Computed properties of Sr4InGa5Si2 (Imm2)

Sr4InGa5Si2 was modelled from Ba2Ga3Si (P-6m2; itself a constructed crystal) by replacing 16.7% of the Ga by In in an ordered pattern, then replacing Ba by Sr.

Method
The geometry is from r2SCAN (our DFT code, 500 eV cutoff) under symmetry constraints. Values from the hybrid HSE06 (our DFT code) and PBEsol (our DFT code) follow a separate relaxation.

Computing times, on virtual CPUs of a shared AMD EPYC server
Method | k-points | One run
r2SCAN (our DFT code) | 7×7×7 | 4.1 min on 1 CPU
r2SCAN (VASP) | 7×7×7 | not given
PBEsol (our DFT code) | 7×7×7 | 2.7 min on 1 CPU
r2SCAN+D3(BJ)-ATM (our DFT code) | 7×7×7 | 2.1 min on 1 CPU
HSE12s (our DFT code) | 7×7×7 | 78 s on 16 CPUs
HSE06 (our DFT code) | 7×7×7 | 83 s on 16 CPUs
One run is the wall time to compute the 12-atom cell from scratch, at fixed geometry with those k-points, plus any analysis of its bands, orbitals and charges, which differs between methods.

HSE06 tends to make a metal's bands too wide and its moments too large, so a GGA is often nearer to measurement. The density of states is a broadened average over interpolated bands, and can be 20% or more from the value at the Fermi level itself.

Structure
The crystal is orthorhombic, Imm2 (No. 44), with a = 4.305 Å, b = 19.154 Å, c = 7.490 Å. Its sites are Si 4d (0, 0.2459, 0.333); In 2a (0, 0, 0.666); Ga 2b (1/2, 0, 0.170), 4d (0, 0.2390, 0.667), 2b (0, 1/2, 0.350), 2a (0, 0, 0.320); Sr 4d (0, 0.1275, 0.004), 4d (0, 0.3751, 0.994).

Stability
At 0 K, PBEsol finds no imaginary vibration at the zone centre, though the machine-learned potential PET-OMat-S finds it unstable, with imaginary vibration at the zone centre (down to 59i cm⁻¹).

Properties
Formation energy (eV/atom): r2SCAN gives −0.542, HSE06 gives −0.464, PBEsol gives −0.472
Volume per atom (Å³): r2SCAN gives 25.73, HSE06 gives 26.01, PBEsol gives 24.98
Bulk modulus (GPa): PBEsol gives 48
Density of states within 0.4 eV of E_F (states/eV per atom): r2SCAN gives 0.35, HSE06 gives 0.30, PBEsol gives 0.42
Shear modulus (GPa): PBEsol gives 34
Debye temperature from elasticity (K): PBEsol gives 299

It has no band gap in r2SCAN. It has none in HSE12s or HSE06 either. GAM in the program VASP disagrees on the formation energy, giving −0.104 eV/atom.